Relaxed structures from a DFT study of CHCHCCCH adsorbed on Ni/Si-terminated NiSi(111)

They can include metastable forms and reference structures, such as a clean host or a free molecule. Learned potentials proposed many of the starting structures, and made any amorphous part.

A slab (C5H3Ni42Si48), relaxed in rev-vdW-DF2 with the first 51 atoms held:
98
Lattice="12.2077 0 0 -3.6401 9.4845 0 0 0 25" pbc="T T F"
Si 10.925 0.632 6
Si 5.643 3.794 6
Si 0.36 6.955 6
Ni 10.224 2.833 6.214
Ni 4.942 5.995 6.214
Ni -0.341 9.156 6.214
Si 5.426 0.475 6.349
Si 0.144 3.637 6.349
Si 7.069 6.798 6.349
Si 1.746 1.488 6.425
Si 8.671 4.65 6.425
Si 3.389 7.811 6.425
Ni 3.874 2.291 6.56
Ni -1.409 5.453 6.56
Ni 5.516 8.614 6.56
Si 8.455 1.331 6.774
Si 3.172 4.492 6.774
Si -2.11 7.654 6.774
Ni 6.365 2.25 7.511
Ni 1.083 5.412 7.511
Ni 8.008 8.573 7.511
Ni -0.119 1.743 7.78
Ni 6.806 4.905 7.78
Ni 1.523 8.066 7.78
Si 9.998 2.662 8.517
Si 4.716 5.824 8.517
Si -0.567 8.985 8.517
Ni 2.372 1.702 8.731
Ni 9.297 4.863 8.731
Ni 4.015 8.025 8.731
Si 6.102 0.357 8.942
Si 4.499 2.505 8.866
Si 0.82 3.518 8.942
Si -0.783 5.667 8.866
Si 7.745 6.68 8.942
Si 6.142 8.828 8.866
Ni 8.229 1.16 9.077
Ni 2.947 4.321 9.077
Ni -2.336 7.483 9.077
Si 0.603 0.2 9.291
Si 7.528 3.361 9.291
Si 2.246 6.522 9.291
Ni 10.721 1.119 10.028
Ni 5.438 4.28 10.028
Ni 0.156 7.441 10.028
Ni 4.236 0.612 10.296
Ni -1.046 3.773 10.296
Ni 5.879 6.934 10.296
Si 2.147 1.531 11.033
Si 9.072 4.692 11.033
Si 3.789 7.854 11.033
Ni 1.456 3.704 11.23
Ni 6.721 0.575 11.257
Ni 8.345 6.881 11.307
Si 8.85 1.342 11.418
Si 3.599 4.52 11.444
Si -1.72 7.665 11.417
Si 5.158 2.37 11.518
Si -0.075 5.527 11.455
Si 6.778 8.696 11.456
Ni 7.287 3.177 11.609
Ni 2.045 6.335 11.596
Ni -3.268 9.475 11.564
Si 1.372 8.552 11.748
Si -0.344 2.234 11.782
Si 6.573 5.374 11.767
Ni 9.743 3.131 12.545
Ni -0.75 9.461 12.513
Ni 4.491 6.31 12.637
Ni -1.957 5.736 12.775
Ni 3.254 2.605 12.879
Ni 4.911 8.952 12.902
Si 1.23 3.48 13.616
Ni 7.415 8.93 13.613
Si 6.475 0.269 13.67
Ni 0.432 5.683 13.714
Si 0.996 0.41 13.768
Ni 5.629 2.469 13.806
Si 8.345 6.304 13.796
Si -1.023 7.513 13.941
Ni 1.162 8.142 13.901
Si 9.468 1.269 14.02
Ni -0.578 1.993 13.983
Si 7.779 3.181 13.973
Si 4.197 4.382 14.031
Ni 6.411 5.046 13.968
Si 2.553 6.32 13.992
Si -1.155 4.157 14.278
Si 5.925 7.321 14.315
Si 3.994 0.844 14.367
C 8.523 7.8 14.995
C -2.312 8.437 15.066
C 7.24 8.139 15.5
C 3.127 0.471 16.009
C -1.637 9.175 16.164
H 7.054 8.838 16.323
H 3.538 0.921 16.919
H -2.079 9.09 17.166

A slab (C5H3Ni42Si48), relaxed in rev-vdW-DF2 with the first 51 atoms held:
98
Lattice="12.2077 0 0 -3.6401 9.4845 0 0 0 25" pbc="T T F"
Si 10.925 0.632 6
Si 5.643 3.794 6
Si 0.36 6.955 6
Ni 10.224 2.833 6.214
Ni 4.942 5.995 6.214
Ni -0.341 9.156 6.214
Si 5.426 0.475 6.349
Si 0.144 3.637 6.349
Si 7.069 6.798 6.349
Si 1.746 1.488 6.425
Si 8.671 4.65 6.425
Si 3.389 7.811 6.425
Ni 3.874 2.291 6.56
Ni -1.409 5.453 6.56
Ni 5.516 8.614 6.56
Si 8.455 1.331 6.774
Si 3.172 4.492 6.774
Si -2.11 7.654 6.774
Ni 6.365 2.25 7.511
Ni 1.083 5.412 7.511
Ni 8.008 8.573 7.511
Ni -0.119 1.743 7.78
Ni 6.806 4.905 7.78
Ni 1.523 8.066 7.78
Si 9.998 2.662 8.517
Si 4.716 5.824 8.517
Si -0.567 8.985 8.517
Ni 2.372 1.702 8.731
Ni 9.297 4.863 8.731
Ni 4.015 8.025 8.731
Si 6.102 0.357 8.942
Si 4.499 2.505 8.866
Si 0.82 3.518 8.942
Si -0.783 5.667 8.866
Si 7.745 6.68 8.942
Si 6.142 8.828 8.866
Ni 8.229 1.16 9.077
Ni 2.947 4.321 9.077
Ni -2.336 7.483 9.077
Si 0.603 0.2 9.291
Si 7.528 3.361 9.291
Si 2.246 6.522 9.291
Ni 10.721 1.119 10.028
Ni 5.438 4.28 10.028
Ni 0.156 7.441 10.028
Ni 4.236 0.612 10.296
Ni -1.046 3.773 10.296
Ni 5.879 6.934 10.296
Si 2.147 1.531 11.033
Si 9.072 4.692 11.033
Si 3.789 7.854 11.033
Ni 6.71 0.573 11.245
Ni 1.46 3.714 11.189
Ni 8.347 6.89 11.338
Si 8.848 1.312 11.421
Si 3.594 4.515 11.434
Si -0.066 5.535 11.439
Si -1.731 7.683 11.426
Si 5.151 2.368 11.539
Si 6.828 8.71 11.494
Ni 0.413 0.046 11.611
Ni 7.287 3.166 11.602
Ni 2.048 6.341 11.6
Si -0.35 2.239 11.762
Si 6.578 5.368 11.753
Si 1.368 8.552 11.756
Ni 9.74 3.106 12.539
Ni -0.756 9.448 12.53
Ni 4.485 6.298 12.634
Ni -1.941 5.71 12.746
Ni 3.229 2.575 12.879
Ni 4.924 8.927 12.886
Si 1.23 3.608 13.526
Si 6.503 0.234 13.652
Ni 0.409 5.717 13.724
Ni 7.546 8.852 13.665
Ni 5.608 2.425 13.843
Si 8.342 6.148 13.777
Ni -0.557 2 13.945
Ni 6.388 4.974 13.929
Ni 1.14 8.143 13.922
Si 1.51 1.148 13.969
Si 9.531 1.205 14.006
Si 7.775 3.123 13.967
Si 4.179 4.366 14.025
Si 2.547 6.324 14.003
Si -1.064 7.525 13.964
Si 5.934 7.289 14.237
Si -1.182 4.157 14.288
Si 4.032 0.77 14.434
C 8.499 7.559 15.036
C -2.37 8.12 15.205
C 7.214 7.988 15.481
C 2.528 0.793 15.659
C -2.072 9.231 15.994
H 7.033 8.668 16.32
H 2.538 1.626 16.375
H 0.866 0.009 16.799

A slab (C5H3Ni42Si48), relaxed in rev-vdW-DF2 with the first 51 atoms held:
98
Lattice="12.2077 0 0 -3.6401 9.4845 0 0 0 25" pbc="T T F"
Si 10.925 0.632 6
Si 5.643 3.794 6
Si 0.36 6.955 6
Ni 10.224 2.833 6.214
Ni 4.942 5.995 6.214
Ni -0.341 9.156 6.214
Si 5.426 0.475 6.349
Si 0.144 3.637 6.349
Si 7.069 6.798 6.349
Si 1.746 1.488 6.425
Si 8.671 4.65 6.425
Si 3.389 7.811 6.425
Ni 3.874 2.291 6.56
Ni -1.409 5.453 6.56
Ni 5.516 8.614 6.56
Si 8.455 1.331 6.774
Si 3.172 4.492 6.774
Si -2.11 7.654 6.774
Ni 6.365 2.25 7.511
Ni 1.083 5.412 7.511
Ni 8.008 8.573 7.511
Ni -0.119 1.743 7.78
Ni 6.806 4.905 7.78
Ni 1.523 8.066 7.78
Si 9.998 2.662 8.517
Si 4.716 5.824 8.517
Si -0.567 8.985 8.517
Ni 2.372 1.702 8.731
Ni 9.297 4.863 8.731
Ni 4.015 8.025 8.731
Si 6.102 0.357 8.942
Si 4.499 2.505 8.866
Si 0.82 3.518 8.942
Si -0.783 5.667 8.866
Si 7.745 6.68 8.942
Si 6.142 8.828 8.866
Ni 8.229 1.16 9.077
Ni 2.947 4.321 9.077
Ni -2.336 7.483 9.077
Si 0.603 0.2 9.291
Si 7.528 3.361 9.291
Si 2.246 6.522 9.291
Ni 10.721 1.119 10.028
Ni 5.438 4.28 10.028
Ni 0.156 7.441 10.028
Ni 4.236 0.612 10.296
Ni -1.046 3.773 10.296
Ni 5.879 6.934 10.296
Si 2.147 1.531 11.033
Si 9.072 4.692 11.033
Si 3.789 7.854 11.033
Ni 8.372 6.871 11.23
Ni 6.707 0.565 11.254
Ni 1.402 3.717 11.302
Si 8.858 1.346 11.401
Si 5.189 2.389 11.434
Si 3.563 4.512 11.383
Si -0.122 5.555 11.441
Si -1.694 7.681 11.432
Si 6.805 8.686 11.475
Ni 7.323 3.171 11.578
Ni 2.021 6.331 11.564
Ni -3.256 9.467 11.551
Si 6.604 5.386 11.793
Si 1.316 8.541 11.777
Si -0.32 2.207 11.886
Ni 9.768 3.128 12.58
Ni 4.47 6.284 12.559
Ni -0.827 9.482 12.612
Ni 3.29 2.609 12.731
Ni -2 5.794 12.848
Ni 4.909 8.912 12.839
Si 6.516 0.281 13.649
Ni 5.74 2.515 13.645
Si 8.17 6.585 13.628
Ni 0.468 5.744 13.665
Ni 7.323 8.805 13.711
Si 7.855 3.25 13.929
Si 2.596 6.466 13.915
Si -2.763 9.404 13.915
Si 9.432 1.19 13.987
Si 1.625 3.778 13.977
Si 4.21 4.349 13.963
Ni 6.397 5.024 13.985
Ni 1.119 8.214 13.96
Ni -0.592 1.813 14.141
Si -1.036 4.155 14.143
Si -1.068 7.559 14.05
Si 4.141 0.977 14.255
Si 5.796 7.219 14.278
C 1.417 2.746 15.605
C -1.056 3.175 15.719
C 3.679 1.527 16.02
C 2.526 2.14 16.034
C 0.087 2.483 16.127
H 10.227 2.982 16.271
H 4.453 1.6 16.789
H 0.019 1.796 16.979
